Relaxed structures from a DFT study of these cases:
- the reaction Zr* + CO(g) → Zr(CO)* at a top Zr atom (originally bonded to already come out onto the surface, 6.4 Å from its site, and has 6 F) on fluorinated monoclinic ZrO2(-111), with 18.0 F per nm²
- the reaction Zr(CO)* + 4 F* → Zr vacancy + ZrF4(CO)(g) at a top Zr atom (originally bonded to already come out onto the surface, 6.4 Å from its site, and has 6 F) on fluorinated monoclinic ZrO2(-111), with 18.0 F per nm²
- the reaction Zr* + 4 F* → Zr vacancy + ZrF4(g) at a top Zr atom (originally bonded to already come out onto the surface, 6.4 Å from its site, and has 6 F) on fluorinated monoclinic ZrO2(-111), with 18.0 F per nm²
- the reaction Zr* + 4 F* + CO(g) → Zr vacancy + ZrF4(CO)(g) at a top Zr atom (originally bonded to already come out onto the surface, 6.4 Å from its site, and has 6 F) on fluorinated monoclinic ZrO2(-111), with 18.0 F per nm²
- a top Zr atom (originally bonded to already come out onto the surface, 6.4 Å from its site, and has 6 F) carrying 1 CO on fluorinated monoclinic ZrO2(-111), with 18.0 F per nm²

They can include metastable forms and reference structures, such as a clean host or a free molecule. Learned potentials proposed many of the starting structures, and made any amorphous part.

A slab (CF48O49Zr36), relaxed in r2SCAN+rVV10 with the first 48 atoms held:
134
Lattice="11.9703 0 0 -4.9808 11.1149 0 0 0 30" pbc="T T F"
F 9.416 1.998 6.005
F 3.769 5.708 6.004
F -1.879 9.416 6
F 6.556 1.361 6.582
F 0.907 5.067 6.582
F 7.224 8.771 6.582
F 2.499 2.951 6.812
F 8.819 6.657 6.812
F 3.168 10.36 6.813
F -0.054 2.424 6.918
F 6.268 6.127 6.92
F 0.618 9.832 6.919
F 1.662 0.015 7.116
F 7.983 3.722 7.116
F 2.332 7.427 7.116
F 10.669 0.321 7.457
F 5.018 4.027 7.457
F -0.633 7.733 7.457
Zr 9.733 2.516 7.792
Zr 4.082 6.221 7.793
Zr -1.568 9.925 7.79
O 4.276 0.652 7.855
O -1.375 4.358 7.854
O 4.945 8.062 7.856
Zr 6.382 0.217 8.083
Zr 0.73 3.923 8.081
Zr 7.05 7.628 8.082
Zr 3.832 2.529 8.253
Zr -1.818 6.235 8.253
Zr 4.502 9.94 8.254
F 8.421 0.907 8.529
F 2.77 4.612 8.528
F -2.88 8.319 8.529
Zr 0.496 0.382 8.725
Zr 6.815 4.087 8.724
Zr 1.165 7.793 8.724
F 1.828 2.098 8.913
F 8.149 5.802 8.914
F 2.499 9.507 8.915
O 5.924 2.207 8.965
O 0.273 5.912 8.964
O 6.593 9.617 8.966
O -0.662 2.122 9.224
O 5.658 5.827 9.225
O 0.008 9.533 9.225
O 8.57 3.279 9.473
O 2.92 6.984 9.473
O -2.73 10.69 9.473
O 3.845 2.952 10.198
O -1.798 6.681 10.207
O 4.521 10.4 10.214
O 6.653 0.185 10.498
O 1.034 3.95 10.522
O 7.318 7.683 10.537
O 0.227 0.291 10.842
O 6.533 4.011 10.821
O 0.909 7.696 10.85
Zr 5.593 1.991 11.091
Zr -0.118 5.733 11.158
Zr 6.204 9.45 11.16
O 4.263 0.447 11.312
Zr -0.269 2.369 11.322
O -1.392 4.163 11.251
Zr 6.039 6.075 11.323
O 4.901 7.874 11.313
Zr 0.388 9.766 11.329
Zr 8.596 3.531 11.532
Zr 2.96 7.225 11.533
O -1.59 9.152 11.539
Zr -2.69 10.954 11.539
O 9.772 1.743 11.607
O 4.059 5.42 11.572
Zr 2.782 3.839 11.747
Zr 8.434 0.201 11.805
Zr -2.86 7.594 11.77
O 8.079 5.633 11.994
O 1.775 1.9 12.071
O 2.465 9.314 12.072
O 7.354 1.953 12.181
O 1.644 5.636 12.417
O -3.978 9.393 12.41
O 4.534 2.856 12.681
O -1.136 6.664 12.731
O 5.088 10.319 12.737
O -0.163 2.784 13.401
O 6.046 6.341 13.392
O 0.384 9.937 13.418
O 2.707 0.116 13.631
O 9.147 3.986 13.591
O 3.247 7.357 13.662
F 0.134 0.191 13.948
O 2.492 3.652 13.919
F 6.621 3.792 13.909
O -3.26 7.403 13.918
Zr 7.811 5.537 14.096
Zr 2.162 9.182 14.127
O 3.003 11.081 14.076
Zr 1.557 1.809 14.21
F 0.821 7.464 14.406
F 6.255 8.674 14.366
F 5.751 1.222 14.584
Zr 4.69 3.335 14.586
F -0.093 5.127 14.582
Zr 2.094 5.634 14.653
Zr 5.147 10.772 14.723
O 9.766 1.597 14.751
Zr -1.27 7.089 14.765
Zr -3.733 9.441 14.781
Zr -1.434 3.404 14.893
O 4.156 5.18 14.997
O -1.654 9.031 15.015
Zr 4.934 7.069 15.14
Zr -0.744 10.812 15.084
F 4.009 9.087 15.298
F 3.454 1.873 15.415
F -2.47 5.517 15.512
Zr 7.644 1.487 15.683
F 1.924 0 15.841
F 0.321 2.297 15.785
F 6.693 5.876 15.757
F 1.167 9.874 15.777
F 2.849 7.021 16.021
F 6.016 3.03 16.116
F 6.584 10.318 16.069
F 8.629 3.206 16.191
F 1.708 4.67 16.278
F 8.167 8.269 16.285
F 8.974 0.123 16.488
F -0.495 6.868 16.52
F 5.32 7.605 16.909
F -0.688 11.06 16.956
F 6.861 0.986 17.299
C -0.865 4.139 17.303
O -0.625 4.373 18.369

A slab (CF48O49Zr36), relaxed in r2SCAN+rVV10 with the first 48 atoms held:
134
Lattice="11.9703 0 0 -4.9808 11.1149 0 0 0 30" pbc="T T F"
F 9.416 1.998 6.005
F 3.769 5.708 6.004
F -1.879 9.416 6
F 6.556 1.361 6.582
F 0.907 5.067 6.582
F 7.224 8.771 6.582
F 2.499 2.951 6.812
F 8.819 6.657 6.812
F 3.168 10.36 6.813
F -0.054 2.424 6.918
F 6.268 6.127 6.92
F 0.618 9.832 6.919
F 1.662 0.015 7.116
F 7.983 3.722 7.116
F 2.332 7.427 7.116
F 10.669 0.321 7.457
F 5.018 4.027 7.457
F -0.633 7.733 7.457
Zr 9.733 2.516 7.792
Zr 4.082 6.221 7.793
Zr -1.568 9.925 7.79
O 4.276 0.652 7.855
O -1.375 4.358 7.854
O 4.945 8.062 7.856
Zr 6.382 0.217 8.083
Zr 0.73 3.923 8.081
Zr 7.05 7.628 8.082
Zr 3.832 2.529 8.253
Zr -1.818 6.235 8.253
Zr 4.502 9.94 8.254
F 8.421 0.907 8.529
F 2.77 4.612 8.528
F -2.88 8.319 8.529
Zr 0.496 0.382 8.725
Zr 6.815 4.087 8.724
Zr 1.165 7.793 8.724
F 1.828 2.098 8.913
F 8.149 5.802 8.914
F 2.499 9.507 8.915
O 5.924 2.207 8.965
O 0.273 5.912 8.964
O 6.593 9.617 8.966
O -0.662 2.122 9.224
O 5.658 5.827 9.225
O 0.008 9.533 9.225
O 8.57 3.279 9.473
O 2.92 6.984 9.473
O -2.73 10.69 9.473
O 3.867 3.001 10.208
O -1.803 6.676 10.206
O 4.529 10.382 10.199
O 6.683 0.268 10.549
O 1.018 3.957 10.542
O 7.318 7.648 10.526
O 0.222 0.297 10.85
O 6.561 4.002 10.798
O 0.887 7.697 10.838
O 4.242 0.455 11.214
Zr 5.551 2.028 11.16
Zr -0.106 5.744 11.165
O 4.891 7.846 11.226
Zr 6.203 9.43 11.164
Zr -0.257 2.38 11.333
O -1.422 4.191 11.305
Zr 6.003 6.041 11.298
Zr 0.38 9.793 11.308
O 9.734 1.771 11.537
Zr 8.608 3.568 11.526
Zr 2.952 7.262 11.535
Zr -2.697 10.976 11.541
O 4.079 5.438 11.65
O -1.578 9.155 11.579
Zr 8.473 0.183 11.749
Zr 2.789 3.815 11.799
Zr -2.862 7.592 11.762
O 2.426 9.315 12.004
O 1.805 1.9 12.057
O 8.058 5.668 12.071
O 7.342 2.026 12.429
O 1.669 5.686 12.411
O -3.997 9.365 12.394
O 4.467 2.752 12.722
O -1.163 6.651 12.721
O 5.121 10.263 12.719
O -0.058 2.927 13.327
F 6.099 4.568 13.283
F 6.139 6.916 13.331
O 0.43 10.164 13.375
O 2.638 0.003 13.625
O 8.825 3.818 13.7
O 3.266 7.538 13.677
O 8.028 0.009 13.836
O -3.258 7.417 13.948
F 0.127 0.16 14.02
O 2.543 3.761 13.98
Zr 7.783 5.541 14.142
Zr 2.151 9.296 14.102
O 9.938 1.671 14.326
Zr 1.523 1.84 14.277
F 0.8 7.564 14.286
Zr 7.947 2.042 14.642
F -0.07 5.213 14.56
Zr 2.124 5.755 14.619
Zr -3.607 9.513 14.648
Zr 4.662 3.529 14.687
F 6.206 8.912 14.705
F 5.854 1.484 14.799
Zr -1.26 7.127 14.751
Zr 5.091 10.879 14.769
O 4.19 5.465 14.895
O -1.566 9.078 14.972
Zr -1.115 3.397 15.068
Zr -0.69 10.908 15.066
F 3.461 1.802 15.168
F 6.829 3.734 15.315
F -2.47 5.518 15.435
Zr 4.819 7.328 15.359
F 3.861 9.302 15.476
F 6.636 6.271 15.674
F 1.111 9.865 15.749
F 1.867 0.022 15.85
O 0.35 2.374 15.765
F 2.753 7.205 16.028
F 8.44 0.675 16.092
F 9.106 3.084 16.172
F 1.741 4.868 16.275
F -3.795 8.55 16.293
F 6.115 10.835 16.385
F -0.479 6.916 16.498
F 4.652 3.373 16.584
F 4.342 0.064 16.931
F 5.056 7.622 17.189
C -0.647 4.355 17.398
O -0.41 4.558 18.472

A slab (CF48O49Zr36), relaxed in r2SCAN+rVV10 with the first 48 atoms held:
134
Lattice="11.9703 0 0 -4.9808 11.1149 0 0 0 30" pbc="T T F"
F 9.416 1.998 6.005
F 3.769 5.708 6.004
F -1.879 9.416 6
F 6.556 1.361 6.582
F 0.907 5.067 6.582
F 7.224 8.771 6.582
F 2.499 2.951 6.812
F 8.819 6.657 6.812
F 3.168 10.36 6.813
F -0.054 2.424 6.918
F 6.268 6.127 6.92
F 0.618 9.832 6.919
F 1.662 0.015 7.116
F 7.983 3.722 7.116
F 2.332 7.427 7.116
F 10.669 0.321 7.457
F 5.018 4.027 7.457
F -0.633 7.733 7.457
Zr 9.733 2.516 7.792
Zr 4.082 6.221 7.793
Zr -1.568 9.925 7.79
O 4.276 0.652 7.855
O -1.375 4.358 7.854
O 4.945 8.062 7.856
Zr 6.382 0.217 8.083
Zr 0.73 3.923 8.081
Zr 7.05 7.628 8.082
Zr 3.832 2.529 8.253
Zr -1.818 6.235 8.253
Zr 4.502 9.94 8.254
F 8.421 0.907 8.529
F 2.77 4.612 8.528
F -2.88 8.319 8.529
Zr 0.496 0.382 8.725
Zr 6.815 4.087 8.724
Zr 1.165 7.793 8.724
F 1.828 2.098 8.913
F 8.149 5.802 8.914
F 2.499 9.507 8.915
O 5.924 2.207 8.965
O 0.273 5.912 8.964
O 6.593 9.617 8.966
O -0.662 2.122 9.224
O 5.658 5.827 9.225
O 0.008 9.533 9.225
O 8.57 3.279 9.473
O 2.92 6.984 9.473
O -2.73 10.69 9.473
O 3.847 2.921 10.208
O -1.813 6.668 10.202
O 4.512 10.345 10.231
O 1.007 3.938 10.509
O 7.305 7.684 10.543
O 6.682 0.234 10.572
O 0.223 0.289 10.846
O 6.544 3.975 10.835
O 0.883 7.683 10.833
Zr 5.575 2.003 11.126
Zr -0.128 5.74 11.153
Zr 6.194 9.445 11.197
Zr -0.287 2.358 11.302
O -1.396 4.159 11.282
Zr 6.023 6.067 11.328
Zr 0.395 9.753 11.348
O 4.274 0.452 11.355
O 9.714 1.747 11.433
O 4.907 7.86 11.368
Zr 8.618 3.551 11.532
O 4.034 5.41 11.506
Zr 2.943 7.215 11.521
O -1.598 9.148 11.511
Zr -2.692 10.941 11.54
Zr 2.762 3.857 11.737
Zr 8.476 0.172 11.826
Zr -2.873 7.594 11.765
O 8.057 5.639 11.985
O 1.781 1.905 12.058
O 2.446 9.244 12.058
O 7.339 1.978 12.417
O 1.622 5.629 12.393
O -3.983 9.398 12.417
O 4.53 2.965 12.691
O -1.173 6.651 12.717
O 5.12 10.351 12.796
O -0.225 2.651 13.4
O 5.968 6.17 13.396
O 0.332 9.804 13.418
O 2.687 0.091 13.632
O 9.117 4.03 13.603
O 3.258 7.302 13.648
O 2.461 3.68 13.916
O -3.301 7.384 13.901
O 2.865 10.974 13.882
F 0.096 0.176 14.065
O 9.465 1.64 14.069
F 6.585 3.727 14.067
Zr 7.798 5.545 14.107
F 5.515 1.146 14.249
Zr 1.537 1.778 14.171
Zr 2.126 9.079 14.156
F 0.762 7.377 14.296
F 6.246 8.503 14.294
Zr 4.548 3.341 14.626
F -0.183 5.028 14.58
Zr 7.531 1.801 14.68
Zr 2.029 5.636 14.684
Zr -1.314 7.033 14.762
Zr -3.833 9.381 14.818
Zr 5.013 10.962 14.819
Zr -1.439 3.228 14.944
O -1.73 8.97 15.047
O 4.073 5.181 15.14
Zr 4.894 7.07 15.127
Zr -0.792 10.725 15.071
F 4.008 9.184 15.286
F 3.358 1.865 15.42
F 9.433 5.55 15.571
F 0.66 2.697 15.733
F 6.647 5.874 15.763
F 1.078 9.749 15.77
F 8.562 3.135 15.924
F 2.707 7.225 15.92
F -3.1 11.023 15.876
F 5.927 2.638 16.038
F 6.432 10.126 16.039
F 8.301 0.536 16.126
F 10.68 1.445 16.081
F 8.088 8.186 16.303
F 1.652 4.913 16.398
F -0.45 6.874 16.478
F 4.395 0.081 16.897
F 5.174 7.547 16.929
C -0.972 4.05 17.334
O -0.732 4.292 18.398

A slab (CF48O49Zr36), relaxed in r2SCAN+rVV10 with the first 48 atoms held:
134
Lattice="11.9703 0 0 -4.9808 11.1149 0 0 0 30" pbc="T T F"
F 9.416 1.998 6.005
F 3.769 5.708 6.004
F -1.879 9.416 6
F 6.556 1.361 6.582
F 0.907 5.067 6.582
F 7.224 8.771 6.582
F 2.499 2.951 6.812
F 8.819 6.657 6.812
F 3.168 10.36 6.813
F -0.054 2.424 6.918
F 6.268 6.127 6.92
F 0.618 9.832 6.919
F 1.662 0.015 7.116
F 7.983 3.722 7.116
F 2.332 7.427 7.116
F 10.669 0.321 7.457
F 5.018 4.027 7.457
F -0.633 7.733 7.457
Zr 9.733 2.516 7.792
Zr 4.082 6.221 7.793
Zr -1.568 9.925 7.79
O 4.276 0.652 7.855
O -1.375 4.358 7.854
O 4.945 8.062 7.856
Zr 6.382 0.217 8.083
Zr 0.73 3.923 8.081
Zr 7.05 7.628 8.082
Zr 3.832 2.529 8.253
Zr -1.818 6.235 8.253
Zr 4.502 9.94 8.254
F 8.421 0.907 8.529
F 2.77 4.612 8.528
F -2.88 8.319 8.529
Zr 0.496 0.382 8.725
Zr 6.815 4.087 8.724
Zr 1.165 7.793 8.724
F 1.828 2.098 8.913
F 8.149 5.802 8.914
F 2.499 9.507 8.915
O 5.924 2.207 8.965
O 0.273 5.912 8.964
O 6.593 9.617 8.966
O -0.662 2.122 9.224
O 5.658 5.827 9.225
O 0.008 9.533 9.225
O 8.57 3.279 9.473
O 2.92 6.984 9.473
O -2.73 10.69 9.473
O 3.833 2.951 10.223
O -1.802 6.652 10.198
O 4.528 10.405 10.188
O 6.648 0.264 10.549
O 1.01 3.91 10.543
O 7.344 7.627 10.521
O 0.238 0.312 10.814
O 6.551 4.001 10.826
O 0.886 7.705 10.837
Zr -0.062 5.722 11.146
Zr 6.2 9.425 11.12
Zr 5.529 2.053 11.179
O 4.928 7.857 11.22
Zr -0.271 2.353 11.278
O -1.394 4.157 11.334
Zr 6.036 6.068 11.35
Zr 0.407 9.77 11.349
O 4.242 0.457 11.357
Zr 8.614 3.55 11.487
Zr -2.68 10.956 11.509
O 9.743 1.753 11.586
O 4.098 5.432 11.593
Zr 2.962 7.247 11.552
O -1.579 9.149 11.601
Zr -2.872 7.555 11.744
Zr 8.433 0.166 11.764
Zr 2.803 3.88 11.855
O 2.456 9.33 12.004
O 1.775 1.863 12.131
O 8.087 5.577 12.102
O 1.702 5.674 12.311
O -3.983 9.395 12.305
O 7.348 2.015 12.383
O 4.492 2.921 12.745
O -1.181 6.626 12.665
O 5.179 10.3 12.672
F -0.227 2.668 13.35
O 6.051 6.433 13.428
O 0.5 10.074 13.409
O 3.482 7.647 13.577
F 8.913 3.772 13.656
O -2.317 11.061 13.809
O 8.107 0.013 13.881
O -3.261 7.448 13.898
O 2.36 3.707 14.011
F 0.864 7.533 13.997
O 0.213 0.125 14.231
Zr 1.461 1.743 14.224
Zr 7.68 5.502 14.224
Zr 2.257 9.209 14.163
F -0.031 5.07 14.327
O 6.527 3.82 14.457
Zr -3.548 9.449 14.491
F 5.611 1.361 14.595
Zr -1.179 6.951 14.634
Zr 5.247 10.897 14.645
Zr 7.724 2.059 14.689
Zr 4.512 3.44 14.811
F 6.345 8.837 14.769
O 9.772 1.694 14.882
Zr 1.832 5.595 15.028
O -1.514 8.914 15.012
O 3.992 5.365 15.053
Zr 4.855 7.194 15.144
Zr -0.599 10.759 15.091
F 3.246 1.72 15.382
F -2.523 5.65 15.446
F 4.034 9.354 15.447
F 6.766 6.331 15.828
F 2.607 7.368 15.819
F 1.145 9.751 15.804
F 0.394 2.26 15.879
F 0.165 6.625 16.14
F 8.522 3.328 16.208
F 7.502 0.991 16.274
F -3.672 9.894 16.348
F 10.708 0.2 16.648
F 5.036 3.092 16.613
F 1.862 4.535 16.58
Zr 10.333 2.354 16.85
F 4.92 7.491 17.016
F -0.887 10.924 16.951
F -0.995 4.113 17.172
F 9.389 1.917 18.422
C 0.24 1.881 18.556
O 1.071 1.718 19.287

A slab (CF48O49Zr36), relaxed in r2SCAN+rVV10 with the first 48 atoms held:
134
Lattice="11.9703 0 0 -4.9808 11.1149 0 0 0 30" pbc="T T F"
F 9.416 1.998 6.005
F 3.769 5.708 6.004
F -1.879 9.416 6
F 6.556 1.361 6.582
F 0.907 5.067 6.582
F 7.224 8.771 6.582
F 2.499 2.951 6.812
F 8.819 6.657 6.812
F 3.168 10.36 6.813
F -0.054 2.424 6.918
F 6.268 6.127 6.92
F 0.618 9.832 6.919
F 1.662 0.015 7.116
F 7.983 3.722 7.116
F 2.332 7.427 7.116
F 10.669 0.321 7.457
F 5.018 4.027 7.457
F -0.633 7.733 7.457
Zr 9.733 2.516 7.792
Zr 4.082 6.221 7.793
Zr -1.568 9.925 7.79
O 4.276 0.652 7.855
O -1.375 4.358 7.854
O 4.945 8.062 7.856
Zr 6.382 0.217 8.083
Zr 0.73 3.923 8.081
Zr 7.05 7.628 8.082
Zr 3.832 2.529 8.253
Zr -1.818 6.235 8.253
Zr 4.502 9.94 8.254
F 8.421 0.907 8.529
F 2.77 4.612 8.528
F -2.88 8.319 8.529
Zr 0.496 0.382 8.725
Zr 6.815 4.087 8.724
Zr 1.165 7.793 8.724
F 1.828 2.098 8.913
F 8.149 5.802 8.914
F 2.499 9.507 8.915
O 5.924 2.207 8.965
O 0.273 5.912 8.964
O 6.593 9.617 8.966
O -0.662 2.122 9.224
O 5.658 5.827 9.225
O 0.008 9.533 9.225
O 8.57 3.279 9.473
O 2.92 6.984 9.473
O -2.73 10.69 9.473
O 3.854 2.966 10.188
O -1.818 6.645 10.221
O 4.526 10.365 10.203
O 6.679 0.236 10.536
O 0.993 3.94 10.522
O 7.329 7.645 10.583
O 0.223 0.299 10.83
O 6.546 3.998 10.824
O 0.885 7.694 10.834
Zr 5.582 1.994 11.096
O 4.255 0.445 11.236
Zr -0.12 5.745 11.153
Zr 6.202 9.447 11.191
Zr -0.287 2.347 11.3
O 4.905 7.849 11.282
Zr 0.382 9.77 11.345
O -1.399 4.166 11.363
Zr 6.041 6.067 11.408
O 9.742 1.761 11.492
Zr 8.602 3.568 11.485
Zr 2.967 7.249 11.514
Zr -2.685 10.966 11.543
O -1.583 9.141 11.579
Zr 2.753 3.826 11.743
O 4.075 5.404 11.654
Zr 8.483 0.157 11.785
Zr -2.89 7.581 11.809
O 2.451 9.282 12.024
O 1.752 1.888 12.09
O 8.094 5.597 12.11
O 7.373 1.994 12.346
O 1.647 5.682 12.385
O -3.972 9.416 12.396
O 4.417 2.763 12.618
O -1.119 6.663 12.742
O 5.146 10.311 12.72
F -0.083 2.817 13.372
O 0.443 10.105 13.405
O 6.086 6.541 13.458
F 8.925 3.805 13.638
O 2.746 0.084 13.657
O 3.262 7.409 13.651
O 2.493 3.744 13.895
O 6.439 3.905 13.927
O -3.23 7.457 13.935
O 3.019 11.105 13.852
F 9.797 1.715 14.129
Zr 2.174 9.268 14.127
O 0.153 0.227 14.26
Zr 1.499 1.694 14.276
Zr 7.674 5.474 14.267
F 0.807 7.527 14.409
Zr 4.615 3.34 14.478
Zr 2.189 5.727 14.537
Zr 7.656 2.094 14.581
F 0.033 5.149 14.664
Zr -1.283 7.097 14.702
F 6.254 8.901 14.652
Zr -3.608 9.543 14.678
Zr 5.153 10.972 14.818
O 5.735 1.55 14.894
O -1.497 9.034 15.035
O 4.168 5.271 15.067
Zr 4.912 7.213 15.225
Zr -0.627 10.953 15.178
F 3.958 9.273 15.34
F 3.342 1.927 15.443
F -2.502 5.584 15.451
F 1.17 9.868 15.792
F 0.779 2.685 15.941
F 7.794 3.62 15.91
F 6.681 6.16 15.887
F -2.921 11.08 15.937
F 8.545 0.921 16.039
F 2.793 7.181 15.965
F -3.818 8.574 16.317
F 10.325 3.115 16.358
F 1.72 4.956 16.421
F 5.936 10.8 16.546
F -0.527 6.477 16.635
Zr -0.278 4.361 16.786
F 5.125 7.676 17.041
F 4.421 0.053 17.056
C 9.629 4.994 18.198
F 0.275 3.962 18.536
O 8.685 5.172 18.771

A slab (CF48O49Zr36), relaxed in r2SCAN+rVV10 with the first 48 atoms held:
134
Lattice="11.9703 0 0 -4.9808 11.1149 0 0 0 30" pbc="T T F"
F 9.416 1.998 6.005
F 3.769 5.708 6.004
F -1.879 9.416 6
F 6.556 1.361 6.582
F 0.907 5.067 6.582
F 7.224 8.771 6.582
F 2.499 2.951 6.812
F 8.819 6.657 6.812
F 3.168 10.36 6.813
F -0.054 2.424 6.918
F 6.268 6.127 6.92
F 0.618 9.832 6.919
F 1.662 0.015 7.116
F 7.983 3.722 7.116
F 2.332 7.427 7.116
F 10.669 0.321 7.457
F 5.018 4.027 7.457
F -0.633 7.733 7.457
Zr 9.733 2.516 7.792
Zr 4.082 6.221 7.793
Zr -1.568 9.925 7.79
O 4.276 0.652 7.855
O -1.375 4.358 7.854
O 4.945 8.062 7.856
Zr 6.382 0.217 8.083
Zr 0.73 3.923 8.081
Zr 7.05 7.628 8.082
Zr 3.832 2.529 8.253
Zr -1.818 6.235 8.253
Zr 4.502 9.94 8.254
F 8.421 0.907 8.529
F 2.77 4.612 8.528
F -2.88 8.319 8.529
Zr 0.496 0.382 8.725
Zr 6.815 4.087 8.724
Zr 1.165 7.793 8.724
F 1.828 2.098 8.913
F 8.149 5.802 8.914
F 2.499 9.507 8.915
O 5.924 2.207 8.965
O 0.273 5.912 8.964
O 6.593 9.617 8.966
O -0.662 2.122 9.224
O 5.658 5.827 9.225
O 0.008 9.533 9.225
O 8.57 3.279 9.473
O 2.92 6.984 9.473
O -2.73 10.69 9.473
O 3.855 2.968 10.186
O -1.813 6.656 10.224
O 4.53 10.373 10.2
O 6.678 0.235 10.528
O 0.999 3.946 10.522
O 7.334 7.646 10.59
O 0.224 0.3 10.828
O 6.547 4.002 10.825
O 0.888 7.696 10.836
Zr 5.583 1.995 11.095
O 4.255 0.446 11.234
Zr -0.122 5.747 11.158
Zr 6.206 9.45 11.192
Zr -0.285 2.35 11.293
O -1.403 4.168 11.326
O 4.906 7.855 11.279
Zr 0.382 9.772 11.345
Zr 6.045 6.072 11.411
O 9.747 1.765 11.537
Zr 8.601 3.573 11.485
Zr 2.969 7.253 11.513
Zr -2.683 10.968 11.544
O -1.576 9.141 11.594
Zr 2.756 3.831 11.739
O 4.076 5.411 11.654
Zr 8.48 0.16 11.774
Zr -2.885 7.579 11.819
O 2.451 9.288 12.029
O 1.752 1.889 12.086
O 8.1 5.598 12.112
O 7.365 1.993 12.342
O 1.651 5.688 12.391
O -3.968 9.42 12.392
O 4.424 2.769 12.616
O 5.144 10.313 12.716
O -1.117 6.635 12.763
F -0.081 2.866 13.333
O 0.452 10.127 13.406
O 6.1 6.548 13.453
F 8.929 3.793 13.615
O 2.748 0.098 13.663
O 3.267 7.421 13.655
O 8.025 0.008 13.847
O 2.496 3.746 13.885
O -3.226 7.47 13.941
O 6.445 3.902 13.954
Zr 2.175 9.281 14.131
O 0.146 0.236 14.223
Zr 1.478 1.713 14.265
F 9.845 1.772 14.271
Zr 7.693 5.47 14.274
F 0.807 7.546 14.396
Zr 4.612 3.34 14.477
Zr 2.207 5.73 14.529
Zr 7.651 2.09 14.59
F 6.25 8.913 14.647
Zr -1.28 7.101 14.728
Zr -3.608 9.556 14.672
F 0.111 5.172 14.801
Zr 5.152 10.978 14.81
O 5.719 1.554 14.905
O 4.188 5.282 15.037
O -1.504 9.049 15.042
Zr 4.924 7.218 15.213
Zr -0.635 10.963 15.176
F 3.953 9.276 15.348
F -2.492 5.579 15.417
F 3.308 1.958 15.462
F 0.593 2.703 15.846
F 1.166 9.884 15.792
F 2.014 0.005 15.935
F 7.877 3.603 15.891
F 6.686 6.162 15.879
F 2.769 7.157 15.972
F 8.501 0.897 16.054
F -3.84 8.615 16.318
F 1.931 4.808 16.453
F 5.953 10.839 16.538
F -0.549 6.517 16.657
Zr -0.052 4.474 17.003
F 5.116 7.666 17.034
F 4.384 0.061 17.057
F 10.313 3.494 17.107
C 0.832 2.489 18.425
F 0.158 5.098 18.769
O 1.179 1.619 19.035

A slab (CF48O49Zr36), relaxed in r2SCAN+rVV10 with the first 48 atoms held:
134
Lattice="11.9703 0 0 -4.9808 11.1149 0 0 0 30" pbc="T T F"
F 9.416 1.998 6.005
F 3.769 5.708 6.004
F -1.879 9.416 6
F 6.556 1.361 6.582
F 0.907 5.067 6.582
F 7.224 8.771 6.582
F 2.499 2.951 6.812
F 8.819 6.657 6.812
F 3.168 10.36 6.813
F -0.054 2.424 6.918
F 6.268 6.127 6.92
F 0.618 9.832 6.919
F 1.662 0.015 7.116
F 7.983 3.722 7.116
F 2.332 7.427 7.116
F 10.669 0.321 7.457
F 5.018 4.027 7.457
F -0.633 7.733 7.457
Zr 9.733 2.516 7.792
Zr 4.082 6.221 7.793
Zr -1.568 9.925 7.79
O 4.276 0.652 7.855
O -1.375 4.358 7.854
O 4.945 8.062 7.856
Zr 6.382 0.217 8.083
Zr 0.73 3.923 8.081
Zr 7.05 7.628 8.082
Zr 3.832 2.529 8.253
Zr -1.818 6.235 8.253
Zr 4.502 9.94 8.254
F 8.421 0.907 8.529
F 2.77 4.612 8.528
F -2.88 8.319 8.529
Zr 0.496 0.382 8.725
Zr 6.815 4.087 8.724
Zr 1.165 7.793 8.724
F 1.828 2.098 8.913
F 8.149 5.802 8.914
F 2.499 9.507 8.915
O 5.924 2.207 8.965
O 0.273 5.912 8.964
O 6.593 9.617 8.966
O -0.662 2.122 9.224
O 5.658 5.827 9.225
O 0.008 9.533 9.225
O 8.57 3.279 9.473
O 2.92 6.984 9.473
O -2.73 10.69 9.473
O 3.826 2.969 10.22
O -1.801 6.64 10.203
O 4.532 10.407 10.189
O 6.643 0.246 10.513
O 1.009 3.913 10.544
O 7.344 7.648 10.508
O 0.226 0.297 10.829
O 6.552 4.014 10.835
O 0.891 7.707 10.838
Zr -0.058 5.714 11.145
Zr 6.218 9.415 11.109
Zr 5.511 2.055 11.153
O 4.921 7.867 11.216
O 4.24 0.459 11.31
Zr -0.26 2.352 11.299
Zr 6.028 6.066 11.317
Zr 0.381 9.78 11.342
O -1.378 4.15 11.366
Zr 2.952 7.23 11.529
Zr -2.689 10.979 11.529
O 9.74 1.739 11.628
Zr 8.621 3.569 11.552
O 4.087 5.436 11.582
O -1.584 9.144 11.572
Zr 8.415 0.174 11.722
Zr -2.862 7.56 11.744
Zr 2.796 3.859 11.882
O 2.438 9.348 12.018
O 1.77 1.887 12.119
O 8.077 5.625 12.074
O 7.302 1.977 12.318
O 1.701 5.672 12.312
O -3.99 9.37 12.35
O 4.51 2.922 12.748
O -1.158 6.639 12.679
O 5.146 10.283 12.671
F -0.238 2.56 13.396
O 6.006 6.396 13.403
O 0.463 10.088 13.43
O 3.482 7.652 13.557
O 8.783 3.735 13.683
O -2.292 11.009 13.652
O 8.129 0.073 13.927
O -3.237 7.432 13.91
O 2.363 3.695 14.055
F 0.899 7.519 14.084
Zr 2.219 9.247 14.129
Zr 7.736 5.466 14.182
O 0.196 0.061 14.252
Zr 1.474 1.687 14.32
F -0.031 5.056 14.348
Zr 7.755 2.164 14.515
Zr -3.517 9.455 14.503
O 6.491 3.852 14.588
F 6.285 8.806 14.576
Zr 5.259 10.833 14.586
F 5.716 1.346 14.692
Zr -1.184 6.915 14.651
Zr 4.53 3.415 14.844
F 9.836 1.647 14.958
O 3.995 5.357 15.044
Zr 4.846 7.138 14.972
Zr 1.827 5.545 15.089
O -1.494 8.876 15.067
Zr -0.662 10.761 15.165
F 3.383 1.675 15.262
F 4.01 9.322 15.403
F 9.422 5.632 15.521
F 6.685 6.296 15.798
F 1.196 9.782 15.8
F 2.721 7.287 15.891
F 0.691 2.244 15.964
F -2.86 10.855 15.965
F 0.149 6.581 16.189
F 7.719 1.975 16.409
F 7.931 8.71 16.446
F 5.939 10.532 16.593
F 4.81 3.201 16.719
F 1.893 4.589 16.692
F -0.504 11.112 17.024
F 5.193 7.82 17.054
Zr 6.523 9.031 17.972
C -3.807 10.909 18.509
O 1.821 0.649 18.818
F 7.56 7.938 19.107
F 5.493 9.935 19.27
